Relaxed structures from a DFT study of interstitial H in amorphous In-Ga-Zn oxide (In:Ga:Zn = 10:1:1)

They can include metastable forms and reference structures, such as a clean host or a free molecule. Learned potentials proposed many of the starting structures, and made any amorphous part.

A periodic cell (Ga6HIn60O105Zn6, charge +1), relaxed in r2SCAN:
178
Lattice="13.4252 0 0 0 13.4252 0 0 0 13.4252" pbc="T T T"
O 6.901 5.945 0.003
In 9.74 3.204 0.078
O 5.904 0.435 0.161
O 11.467 12.413 0.159
In 0.437 2.342 0.589
O 0.706 6.189 0.581
O 1.859 0.446 0.686
O 9.779 1.284 0.823
O 11.953 3.612 0.801
In 9.036 6.153 0.81
O 3 9.229 0.803
In 2.537 7.152 0.995
In 3.967 13.252 1.115
In 6.222 2.33 1.231
O 11.044 6.867 1.166
O 0.964 11.127 1.437
In 7.301 12.803 1.463
O 4.194 1.993 1.573
O 3.8 5.514 1.563
H 11.725 3.218 1.671
In 12.379 10.606 1.678
O 9.343 4.292 1.826
In 12.758 5.329 1.845
In 5.802 6.021 1.752
O 10.458 9.706 1.758
In 2.997 3.629 1.855
In 11.065 0.181 1.998
In 5.564 9.913 1.994
O 12.943 1.29 2.172
O 0.958 3.703 2.203
O 5.492 12.044 2.22
O 6.211 4.065 2.546
O 7.23 1.192 2.616
O 9.024 12.471 2.619
In 0.918 13.073 2.622
O 7.884 6.386 2.68
O 5.532 7.819 2.722
In 2.265 10.014 2.722
O 2.863 12.231 2.807
O 7.441 9.729 2.923
O 2.234 7.733 2.989
In 11.143 7.953 2.997
O 12.314 12.252 2.976
O 12.839 9.13 3.145
In 9.306 10.518 3.391
In 8.125 4.359 3.457
Ga 7.575 7.995 3.541
O 12.572 6.46 3.56
O 11.89 3.798 3.69
O 4.242 9.933 3.68
O 1.743 1.184 3.877
In 0.199 2.578 3.945
In 8.55 0.668 4.061
O 10.616 0.917 4.056
O 9.464 8.388 4.141
O 3.494 3.405 4.291
Zn 5.247 4.122 4.263
In 3.905 7.863 4.329
In 0.596 7.928 4.465
In 4.085 12.024 4.46
O 1.751 9.674 4.726
Zn 10.728 2.747 4.792
O 8.736 2.822 4.858
O 4.51 5.839 4.911
O 4.666 0.656 4.955
Ga 3.151 1.691 4.951
O 10.289 11.369 4.983
O 0.834 4.229 5.095
In 11.751 12.823 5.098
O 6.88 4.625 5.292
In 12.45 5.23 5.306
O 7.071 7.697 5.285
O 0.284 12.347 5.269
In 2.618 5.029 5.601
O 2.266 7.12 5.677
O 7.975 13.267 5.834
O 12.694 1.412 5.856
O 5.427 11.518 5.961
O 13.099 7.013 6.148
O 8.086 10.007 6.109
In 6.123 9.591 6.304
In 1.082 10.701 6.35
O 2.749 12.192 6.252
Ga 7.789 3.416 6.399
O 11.146 3.961 6.425
In 5.924 6.309 6.444
O 4.614 8.173 6.383
In 8.922 8.162 6.428
In 6.055 0.245 6.479
O 10.492 6.844 6.458
O 2.273 1.821 6.592
In 9.102 11.655 6.681
In 0.983 0.21 6.785
O 12.773 9.616 6.918
O 6.722 2.169 7.224
Ga 11.913 8.018 7.224
O 10.934 12.418 7.473
In 12.213 2.534 7.567
O 8.608 4.47 7.639
In 2.764 7.851 7.568
O 2.745 5.06 7.705
In 3.957 11.357 7.768
O 0.144 4.094 7.877
O 7.151 7.447 7.902
In 10.489 5.396 7.953
O 10.286 9.117 7.988
O 2.377 9.864 7.976
Zn 12.052 10.956 8.112
O 0.437 12.024 8.069
O 5.726 4.908 8.193
In 1.936 3.025 8.311
O 5.326 12.996 8.299
O 5.684 10.12 8.361
O 8.398 11.921 8.655
O 0.306 1.556 8.826
O 12.196 6.976 8.784
O 10.78 1.662 8.888
O 3.809 2.395 8.947
In 5.912 2.846 9.064
In 0.495 5.658 9.069
In 7.6 5.689 9.087
O 4.149 7.308 9.188
Zn 6.593 11.695 9.19
In 9.924 13.162 9.206
O 1.478 7.477 9.347
In 3.984 5.209 9.445
O 11.015 4.232 9.63
O 9.463 6.559 9.595
In 5.987 8.417 9.568
O 3.153 12.015 9.628
In 1.31 11.076 9.73
In 4.023 0.449 9.805
In 9.735 8.731 9.949
O 12.646 10.258 9.945
In 9.494 2.817 10.181
O 7.631 3.756 10.157
O 2.074 4.436 10.278
O 5.803 1.319 10.456
In 12.397 1.451 10.488
In 13.136 8.235 10.467
O 8.764 0.773 10.742
O 6.5 6.456 10.731
O 7.733 9.02 10.669
O 11.375 12.987 10.747
In 3.036 8.085 10.862
O 4.809 4.031 11.014
In 10.977 5.787 11.045
O 13.16 5.968 11.097
O 4.696 9.295 11.109
O 6.337 11.736 11.144
O 1.494 9.428 11.243
O 11.201 7.868 11.317
O 2.929 1.088 11.443
Zn 3.212 2.986 11.536
O 10.024 10.275 11.628
O 0.837 12.033 11.729
In 6.948 0.333 11.775
O 10.775 2.266 11.775
In 12.067 11.281 11.811
In 6.635 4.493 11.926
Zn 7.41 7.47 12.071
Ga 5.013 10.784 12.144
O 0.144 1.45 12.152
In 1.365 5.263 12.222
In 8.005 10.527 12.2
Ga 1.561 0.233 12.275
O 2.891 6.692 12.337
O 9.617 5.041 12.439
In 10.1 0.202 12.465
O 3.643 11.745 12.921
In 1.829 10.553 13.029
O 8.311 12.487 12.991
O 7.463 2.919 13.063
O 2.109 3.507 13.136
O 12.592 9.714 13.13
In 10.726 8.701 13.234
O 8.733 8.065 13.276
O 6.269 10.161 13.415

A periodic cell (Ga6HIn60O105Zn6, charge +1), relaxed in HSE06:
178
Lattice="13.4252 0 0 0 13.4252 0 0 0 13.4252" pbc="T T T"
O 6.897 5.955 0.017
In 9.729 3.206 0.116
O 5.926 0.48 0.156
O 11.451 12.433 0.163
In 0.362 2.418 0.504
O 0.775 6.251 0.474
O 1.954 0.451 0.649
O 9.794 1.289 0.841
In 9.036 6.146 0.797
O 3.018 9.244 0.795
O 11.956 3.7 0.879
In 2.601 7.188 0.951
In 4.013 13.235 1.087
In 6.26 2.36 1.249
O 11.048 6.901 1.152
In 3.031 3.675 1.422
O 3.861 5.537 1.439
O 0.997 11.129 1.423
O 4.229 2.059 1.525
In 7.313 12.823 1.461
In 12.743 5.529 1.664
In 12.418 10.6 1.704
H 11.749 3.387 1.789
O 9.336 4.312 1.838
In 5.852 6.003 1.803
O 10.484 9.725 1.774
In 11.15 0.206 1.963
O 1.067 3.754 2.035
In 5.597 9.886 1.988
O 13.026 1.308 2.086
O 5.521 12.001 2.106
In 1.003 13.132 2.549
O 7.222 1.194 2.625
O 6.233 4.062 2.613
O 9.009 12.47 2.61
O 7.918 6.388 2.7
O 5.535 7.81 2.705
In 2.284 10.022 2.715
O 2.907 12.254 2.795
O 7.45 9.716 2.94
O 2.263 7.725 2.961
In 11.136 7.962 3.009
O 12.419 12.281 2.961
O 12.85 9.075 3.096
In 9.306 10.537 3.365
In 8.17 4.356 3.503
O 12.551 6.415 3.489
Ga 7.644 7.996 3.569
O 11.951 3.668 3.744
O 4.238 9.918 3.654
In 0.368 2.717 3.751
O 1.738 1.216 3.922
In 8.591 0.696 4.024
O 10.646 0.87 3.959
O 9.489 8.424 4.14
Zn 5.256 4.024 4.324
In 3.937 7.841 4.296
In 0.624 7.914 4.426
In 4.063 11.969 4.498
O 1.648 9.717 4.675
Zn 10.891 2.588 4.944
O 8.829 2.818 4.888
O 3.644 3.296 4.915
O 4.56 5.842 4.852
O 4.595 0.572 5.034
O 0.92 4.284 5.012
O 10.257 11.384 4.98
In 11.721 12.805 5.036
Ga 3.065 1.574 5.175
In 12.495 5.181 5.237
O 6.94 4.613 5.307
O 7.116 7.72 5.304
O 0.211 12.448 5.451
In 2.686 5.049 5.634
O 2.298 7.14 5.666
O 7.991 13.313 5.787
O 5.517 11.511 5.906
O 12.286 1.39 6.126
O 13.079 6.992 6.05
O 8.094 10.023 6.215
O 2.793 11.993 6.195
O 4.648 8.16 6.349
In 6.13 9.599 6.288
Ga 7.835 3.392 6.412
In 5.969 6.301 6.399
In 1.064 10.745 6.352
In 6.075 0.218 6.46
O 11.164 4.085 6.454
O 10.47 6.925 6.474
In 8.918 8.211 6.517
In 9.073 11.719 6.678
O 2.093 1.599 6.762
O 12.781 9.6 6.906
In 0.532 0.293 7.066
O 6.745 2.155 7.233
Ga 11.948 8 7.174
In 2.799 7.881 7.541
O 10.868 12.331 7.592
O 8.616 4.465 7.664
O 2.704 5.101 7.724
In 12.047 2.693 7.759
In 3.934 11.321 7.763
O 0.168 4.079 7.863
In 10.462 5.464 7.942
O 7.165 7.424 7.911
O 2.349 9.842 8
O 10.312 9.134 8.08
O 5.732 4.906 8.169
Zn 11.975 10.842 8.159
O 0.379 11.964 8.163
O 5.272 12.979 8.25
In 1.92 3.02 8.283
O 5.654 10.097 8.346
O 8.283 12.055 8.607
O 12.225 6.958 8.73
O 0.166 1.589 8.907
O 10.672 1.644 8.976
O 3.786 2.423 8.954
In 5.911 2.837 9.049
In 0.539 5.678 8.991
In 7.593 5.672 9.092
O 4.157 7.315 9.16
Zn 6.527 11.687 9.177
O 1.482 7.488 9.341
In 9.86 13.145 9.252
In 4.003 5.226 9.398
In 6.002 8.405 9.549
O 11.003 4.211 9.581
O 9.467 6.539 9.611
O 3.137 11.998 9.609
In 3.991 0.435 9.734
In 1.31 11.041 9.759
In 9.739 8.702 10
O 12.64 10.217 10.006
In 9.457 2.823 10.241
O 7.612 3.751 10.176
O 2.091 4.457 10.224
O 5.772 1.283 10.412
In 13.129 8.208 10.437
In 12.313 1.398 10.557
O 6.515 6.453 10.732
O 7.732 9.005 10.674
O 8.727 0.771 10.824
In 3.04 8.107 10.815
O 11.304 12.957 10.797
O 4.818 4.047 10.967
In 10.992 5.76 11.02
O 13.163 5.951 11.029
O 4.708 9.275 11.075
O 6.334 11.704 11.148
O 2.871 1.08 11.34
Zn 3.188 2.971 11.336
O 11.217 7.836 11.331
O 1.506 9.422 11.262
O 10.008 10.25 11.66
O 0.837 12.027 11.745
In 6.893 0.293 11.752
O 10.754 2.276 11.813
In 12.067 11.276 11.835
In 6.603 4.525 11.924
In 1.407 5.331 12.109
Zn 7.351 7.505 12.115
Ga 5.024 10.73 12.144
O 0.115 1.408 12.171
In 7.994 10.515 12.198
Ga 1.569 0.233 12.266
O 2.937 6.717 12.286
In 10.039 0.179 12.504
O 9.69 5.027 12.459
O 2.055 3.513 12.947
O 3.676 11.725 12.896
In 1.859 10.566 13.024
O 8.274 12.456 13.001
O 7.462 3.011 13.102
In 10.718 8.722 13.237
O 12.564 9.734 13.162
O 8.757 8.032 13.278
O 6.275 10.04 13.38

A periodic cell (Ga6HIn60O105Zn6, charge +1), relaxed in r2SCAN:
178
Lattice="13.4252 0 0 0 13.4252 0 0 0 13.4252" pbc="T T T"
O 6.274 10.336 0.018
O 11.419 12.511 0.099
O 5.819 0.318 0.24
In 10.604 3.369 0.311
O 12.607 3.945 0.545
In 0.487 2.218 0.642
O 1.875 0.366 0.693
In 9.007 6.117 0.683
O 3.132 9.223 0.785
O 10.02 1.475 0.901
O 10.875 7.026 0.911
O 0.803 6.19 1.111
In 2.658 7.15 1.058
In 3.949 13.203 1.145
In 6.166 2.257 1.288
O 3.895 5.479 1.546
O 0.993 10.964 1.46
In 7.279 12.734 1.483
O 4.175 1.912 1.733
In 3.074 3.616 1.809
In 5.881 5.988 1.754
O 10.448 9.716 1.807
In 12.467 10.316 1.789
O 9.637 4.4 1.947
In 11.066 0.029 2
In 5.585 9.912 1.992
O 12.974 1.093 2.204
O 1.161 3.294 2.427
In 13.22 4.949 2.413
O 5.494 12.032 2.368
O 7.287 1.155 2.601
O 6.264 4.018 2.565
O 7.908 6.365 2.639
O 9.053 12.456 2.617
In 0.916 12.868 2.6
O 5.582 7.821 2.67
In 2.414 9.973 2.729
O 2.896 12.133 2.784
In 10.943 7.798 2.862
O 7.459 9.735 2.894
H 10.805 5.243 3.009
O 2.446 7.78 3.044
O 12.829 8.589 2.967
O 12.306 12.045 2.975
In 8.185 4.343 3.423
In 9.312 10.502 3.428
O 11.465 5.84 3.452
Ga 7.562 7.991 3.515
O 4.329 9.93 3.786
O 1.856 0.919 3.935
In 0.202 2.089 4.024
O 12.266 3.577 4.026
In 8.594 0.656 4.06
O 10.674 0.849 4.087
O 9.406 8.373 4.153
O 3.461 3.465 4.333
Zn 5.261 4.129 4.278
O 0.825 5.486 4.29
In 0.722 7.822 4.413
In 4.058 7.893 4.395
In 4.18 12.084 4.417
O 1.512 9.767 4.589
O 8.804 2.831 4.838
Ga 3.198 1.712 4.924
Zn 10.785 2.67 4.875
O 4.543 5.877 4.881
O 4.72 0.714 4.975
O 10.279 11.279 5.059
In 11.707 12.737 5.18
O 6.912 4.633 5.262
O 7.003 7.72 5.254
O 0.253 12.363 5.271
In 2.575 5.183 5.439
In 12.476 5.212 5.508
O 2.293 7.273 5.786
O 8.028 13.252 5.836
O 12.667 1.377 5.948
O 12.811 7.194 5.875
O 5.435 11.576 5.981
O 8.043 10.031 6.13
O 2.743 12.229 6.224
In 6.088 9.642 6.348
In 1.074 10.706 6.335
O 2.083 1.968 6.409
Ga 7.854 3.459 6.38
In 8.846 8.173 6.42
In 6.121 0.272 6.493
O 11.038 3.966 6.466
In 5.944 6.305 6.458
O 4.642 8.178 6.478
O 10.389 6.874 6.556
In 1.016 0.212 6.767
In 9.106 11.627 6.766
O 12.805 9.667 7.064
O 6.803 2.194 7.187
Ga 11.835 8.103 7.204
O 0.124 4.317 7.486
O 2.821 4.993 7.498
O 10.924 12.483 7.49
In 12.194 2.617 7.611
O 8.55 4.561 7.648
In 2.763 7.931 7.661
In 3.947 11.446 7.77
O 7.13 7.486 7.917
In 10.421 5.449 8.021
O 10.236 9.191 7.98
O 2.363 9.945 7.988
O 0.458 12.112 8.097
In 1.978 3.089 8.19
O 5.724 4.937 8.18
Zn 12.077 11.069 8.18
O 5.33 13.044 8.284
O 5.647 10.192 8.4
O 3.866 2.344 8.72
O 12.208 6.999 8.732
O 8.395 12.019 8.714
O 0.312 1.778 8.833
O 10.786 1.777 8.958
In 5.937 2.873 8.991
In 0.411 5.588 9.137
In 7.55 5.745 9.135
O 4.102 7.308 9.244
Zn 6.572 11.79 9.236
In 9.902 13.304 9.231
In 3.917 5.197 9.324
O 1.451 7.421 9.362
In 5.921 8.475 9.583
O 3.153 12.097 9.638
O 11.081 4.335 9.66
O 9.407 6.605 9.688
In 1.331 11.113 9.748
In 4.046 0.528 9.804
In 9.674 8.805 9.939
O 1.987 4.332 10.037
O 12.659 10.342 9.976
O 7.628 3.824 10.185
O 5.864 1.342 10.361
In 9.553 2.964 10.376
In 13.125 8.296 10.391
In 12.466 1.47 10.513
O 7.677 9.127 10.628
O 6.399 6.514 10.745
O 11.382 13.046 10.725
O 8.8 0.944 10.823
O 4.673 4.057 10.921
In 2.993 7.98 10.967
In 10.953 5.886 11.111
O 13.117 5.976 11.164
O 4.642 9.275 11.186
O 1.498 9.412 11.228
O 6.291 11.844 11.169
O 11.195 7.97 11.256
O 2.955 1.184 11.438
Zn 3 3.131 11.496
O 9.966 10.346 11.632
O 0.869 12.02 11.742
O 10.968 2.335 11.82
In 12.055 11.359 11.845
In 6.935 0.628 11.901
In 6.477 4.428 11.898
Zn 7.347 7.519 12.012
In 7.951 10.707 12.126
Ga 4.99 10.837 12.136
O 0.229 1.396 12.162
Ga 1.656 0.2 12.258
O 2.567 6.621 12.417
In 10.108 0.37 12.505
O 9.733 4.869 12.46
In 0.895 5.266 12.685
O 7.042 2.695 12.903
O 3.589 11.761 12.908
In 1.838 10.507 13.019
O 8.303 12.654 13.005
O 12.53 9.759 13.138
O 2.066 3.571 13.192
O 8.599 8.089 13.225
In 10.599 8.808 13.185
O 6.93 5.806 13.404

A periodic cell (Ga6HIn60O105Zn6, charge +1), relaxed in HSE06:
178
Lattice="13.4252 0 0 0 13.4252 0 0 0 13.4252" pbc="T T T"
O 6.291 10.257 0.004
O 11.396 12.54 0.075
O 5.822 0.348 0.231
In 10.602 3.39 0.315
In 0.474 2.237 0.626
O 12.596 3.937 0.583
O 1.907 0.373 0.679
In 9.024 6.132 0.696
O 3.05 9.197 0.773
O 10.046 1.492 0.892
O 10.876 7.054 0.954
O 0.816 6.156 1.127
In 2.644 7.143 1.064
In 3.977 13.189 1.131
In 6.161 2.283 1.285
O 3.909 5.485 1.519
O 1.001 10.975 1.456
In 7.293 12.78 1.466
O 4.175 1.942 1.703
In 3.067 3.63 1.7
In 5.89 6.01 1.756
O 10.478 9.726 1.825
In 12.488 10.317 1.809
In 11.079 0.036 1.977
O 9.623 4.41 1.95
In 5.644 9.925 2.01
O 12.992 1.096 2.177
O 5.531 12.027 2.308
O 1.194 3.282 2.413
In 13.243 4.931 2.438
In 0.949 12.889 2.532
O 7.306 1.189 2.576
O 6.262 4.04 2.564
O 7.914 6.376 2.649
O 9.058 12.477 2.593
O 5.602 7.831 2.679
In 2.413 9.966 2.715
O 2.914 12.143 2.773
In 10.973 7.803 2.894
O 7.486 9.732 2.932
H 10.824 5.256 2.997
O 12.849 8.604 2.99
O 12.332 12.074 2.951
O 2.459 7.77 3.054
In 8.176 4.357 3.42
O 11.491 5.832 3.442
In 9.332 10.52 3.396
Ga 7.602 7.989 3.547
O 4.322 9.938 3.739
In 8.605 0.674 4.031
O 1.816 0.887 3.994
In 0.19 2.071 3.998
O 12.299 3.576 4.043
O 10.679 0.866 4.074
O 9.438 8.393 4.167
Zn 5.246 4.135 4.271
O 0.847 5.479 4.308
O 3.467 3.45 4.433
In 0.741 7.814 4.425
In 4.068 7.909 4.387
In 4.123 12.051 4.454
O 1.546 9.749 4.592
O 8.801 2.849 4.828
Zn 10.782 2.695 4.868
O 4.552 5.898 4.879
O 4.68 0.669 4.984
Ga 3.177 1.699 4.96
O 10.226 11.341 5.033
In 11.694 12.745 5.155
O 6.909 4.637 5.256
O 7.049 7.723 5.284
O 0.196 12.285 5.325
In 2.601 5.191 5.449
In 12.521 5.197 5.533
O 12.788 7.191 5.846
O 2.296 7.268 5.815
O 7.98 13.274 5.778
O 12.683 1.363 5.947
O 5.416 11.542 5.981
O 8.052 10.031 6.242
O 2.725 12.17 6.214
In 1.064 10.655 6.344
Ga 7.833 3.458 6.37
In 5.96 6.311 6.448
In 6.103 9.639 6.397
In 6.095 0.27 6.48
O 2.11 1.877 6.487
O 11.066 3.961 6.47
O 4.655 8.187 6.453
In 8.868 8.188 6.453
O 10.381 6.867 6.582
In 1.008 0.156 6.733
In 9.064 11.697 6.738
O 12.812 9.635 7.093
O 6.78 2.193 7.175
Ga 11.836 8.076 7.216
O 0.127 4.318 7.491
O 2.831 4.953 7.488
O 10.894 12.466 7.494
In 12.205 2.6 7.608
O 8.539 4.546 7.644
In 2.782 7.937 7.67
In 3.933 11.434 7.773
O 7.109 7.477 7.933
In 10.401 5.424 8.01
O 10.259 9.146 8.024
O 2.364 9.933 7.989
O 0.461 12.108 8.111
In 1.974 3.076 8.194
O 5.733 4.933 8.17
Zn 12.077 11.065 8.17
O 5.299 13.038 8.257
O 5.624 10.182 8.426
O 12.232 6.983 8.736
O 8.35 12.12 8.669
O 3.869 2.365 8.755
O 0.279 1.833 8.887
O 10.771 1.776 8.943
In 5.942 2.867 8.989
In 0.421 5.577 9.146
In 7.548 5.74 9.133
O 4.092 7.293 9.248
Zn 6.552 11.804 9.24
In 9.903 13.31 9.23
In 3.926 5.181 9.296
O 1.446 7.416 9.366
In 5.917 8.462 9.598
O 3.133 12.116 9.613
O 11.04 4.335 9.653
O 9.403 6.593 9.689
In 4.037 0.533 9.787
In 1.323 11.131 9.759
O 2 4.338 10.011
In 9.671 8.774 9.964
O 12.658 10.357 9.991
O 7.625 3.822 10.185
O 5.87 1.311 10.332
In 13.118 8.313 10.339
In 9.543 2.953 10.351
In 12.444 1.486 10.531
O 7.678 9.118 10.632
O 6.418 6.507 10.747
O 11.367 13.057 10.725
O 8.796 0.955 10.831
O 4.678 4.08 10.917
In 2.971 7.973 10.964
In 10.953 5.88 11.095
O 13.104 5.916 11.156
O 4.631 9.239 11.191
O 1.495 9.421 11.213
O 6.29 11.812 11.178
O 11.221 7.96 11.256
O 2.938 1.185 11.413
Zn 2.996 3.137 11.454
O 9.954 10.329 11.642
O 10.949 2.354 11.811
In 12.032 11.366 11.849
O 0.877 12.024 11.751
In 6.926 0.659 11.899
In 6.471 4.457 11.89
Zn 7.34 7.532 12.03
In 7.951 10.714 12.12
Ga 5.003 10.792 12.146
O 0.212 1.39 12.175
Ga 1.648 0.213 12.252
O 2.534 6.637 12.421
In 10.092 0.394 12.5
O 9.769 4.905 12.491
In 0.882 5.288 12.687
O 6.997 2.72 12.893
O 3.613 11.721 12.923
In 1.836 10.508 13.008
O 8.285 12.669 12.99
O 2.042 3.582 13.154
O 8.639 8.066 13.214
In 10.618 8.8 13.197
O 12.508 9.793 13.158
O 6.931 5.816 13.411

A periodic cell (Ga6HIn60O105Zn6, charge -1), relaxed in r2SCAN:
178
Lattice="13.4252 0 0 0 13.4252 0 0 0 13.4252" pbc="T T T"
O 6.306 10.388 0.001
O 5.787 0.316 0.179
In 10.411 3.277 0.235
O 11.51 12.39 0.173
O 1.992 0.577 0.302
O 12.411 3.776 0.381
In 0.559 2.277 0.596
O 0.816 6.254 0.636
In 9.035 6.059 0.715
O 3.32 9.38 0.809
O 10.046 1.352 0.945
In 2.649 7.29 0.873
O 10.999 6.85 1.044
O 3.942 5.648 1.139
In 3.841 13.316 1.092
In 6.147 2.274 1.221
O 0.999 11.015 1.344
O 4.125 2 1.523
In 7.152 12.668 1.454
In 3.097 3.814 1.647
In 12.413 10.577 1.597
In 5.863 5.958 1.741
O 10.458 9.729 1.674
O 9.362 4.238 1.775
In 12.863 5.225 1.784
In 5.439 9.853 1.909
In 11.368 0.214 2.008
O 1.064 3.699 2.167
O 5.319 12.014 2.294
O 13.294 1.182 2.352
O 7.169 1.121 2.574
O 6.181 3.992 2.561
O 7.893 6.337 2.627
O 8.902 12.403 2.579
O 5.542 7.779 2.684
In 2.293 10.041 2.68
O 7.375 9.715 2.828
O 2.751 12.349 2.842
O 2.274 7.805 2.87
In 11.098 7.88 2.877
O 12.796 9.015 2.967
O 12.337 12.133 3.04
In 9.275 10.486 3.309
H 3.526 3.979 3.397
In 8.113 4.299 3.412
Ga 7.538 7.979 3.448
In 0.878 12.99 3.395
O 12.538 6.383 3.46
O 4.206 9.905 3.702
O 12.008 3.695 3.755
In 8.62 0.666 3.903
In 0.433 2.704 3.905
O 10.686 0.846 4.002
O 9.433 8.376 4.021
Zn 5.05 3.969 4.303
In 3.924 7.814 4.272
In 0.589 7.909 4.321
In 4.213 12.038 4.359
O 1.706 1.233 4.635
O 1.468 9.798 4.558
O 8.848 2.811 4.816
Zn 10.872 2.629 4.87
O 4.508 5.827 4.864
O 10.254 11.266 4.969
O 4.66 0.635 5.083
O 0.916 4.287 5.164
O 6.872 4.555 5.218
In 12.468 5.218 5.247
O 7.082 7.664 5.209
In 11.58 12.795 5.262
O 0.172 12.42 5.356
O 2.27 7.212 5.541
Ga 3.208 1.6 5.691
O 3.845 3.305 5.719
O 8.124 13.301 5.74
In 2.666 5.078 5.792
O 5.569 11.526 5.874
O 13.119 7.01 6.035
O 2.795 11.987 6.042
O 12.381 1.355 6.145
O 8.061 9.968 6.064
Ga 7.859 3.428 6.329
In 6.101 9.564 6.28
In 1.08 10.685 6.337
In 6.218 0.218 6.398
In 5.964 6.268 6.353
O 10.488 6.9 6.374
O 4.628 8.136 6.355
In 8.908 8.151 6.355
O 11.174 4.036 6.45
In 9.053 11.606 6.656
O 12.768 9.584 6.886
In 0.646 0.279 6.99
O 6.886 2.139 7.217
Ga 11.952 7.97 7.157
O 2.436 1.227 7.42
O 8.582 4.585 7.55
In 2.767 7.839 7.539
O 10.867 12.347 7.505
In 3.944 11.373 7.651
In 12.055 2.676 7.775
O 2.538 5.679 7.81
O 7.172 7.515 7.844
In 10.474 5.465 7.931
O 2.385 9.854 7.95
O 10.308 9.167 7.994
O 0.354 11.927 8.042
O 0.26 3.965 8.052
O 5.728 4.995 8.131
Zn 11.944 10.808 8.141
O 5.296 13.06 8.155
O 5.644 10.168 8.325
O 12.131 6.773 8.617
O 8.261 11.989 8.565
O 3.844 2.929 8.821
O 0.04 1.424 8.938
O 10.595 1.667 8.946
In 1.74 2.761 8.912
In 5.954 2.906 8.933
In 0.564 5.765 8.999
In 7.574 5.755 9.043
O 4.175 7.355 9.201
Zn 6.473 11.78 9.178
In 9.763 13.194 9.202
In 3.87 0.63 9.366
In 3.927 5.176 9.353
O 1.352 7.668 9.438
In 5.985 8.464 9.536
O 3.121 12.111 9.486
O 10.962 4.178 9.598
O 9.445 6.567 9.594
In 1.319 11.068 9.683
In 9.722 8.74 9.924
O 12.646 10.231 9.975
O 7.563 3.817 10.109
O 5.571 1.392 10.334
In 9.394 2.857 10.304
O 1.979 4.48 10.309
In 12.195 1.374 10.579
O 7.727 9.094 10.628
O 8.617 0.833 10.742
O 6.51 6.521 10.701
O 2.493 1.422 10.768
In 3.057 8.18 10.78
In 13.194 8.317 10.8
O 11.165 12.944 10.791
In 11.012 5.771 11.001
O 4.715 4.218 11.077
O 13.143 6.064 11.092
O 4.736 9.38 11.111
O 6.345 11.87 11.107
O 11.15 7.864 11.274
O 1.585 9.562 11.299
Zn 3.262 3.077 11.548
O 9.989 10.296 11.63
O 0.813 12.116 11.588
In 6.79 0.604 11.789
O 10.681 2.19 11.825
In 12.053 11.305 11.782
In 6.561 4.48 11.904
Ga 1.517 0.366 11.977
Zn 7.435 7.484 12.012
O 0.034 1.47 12.147
In 7.978 10.681 12.095
Ga 5.045 10.9 12.103
O 2.74 6.828 12.236
In 1.289 5.298 12.254
O 9.714 4.893 12.392
In 10.001 0.205 12.583
O 7.073 2.671 12.829
O 3.664 11.889 12.793
O 12.567 9.63 12.976
In 1.945 10.721 12.991
O 8.247 12.59 13.004
O 2.164 3.545 13.09
In 10.641 8.71 13.19
O 8.682 8.009 13.269
O 6.968 5.848 13.399
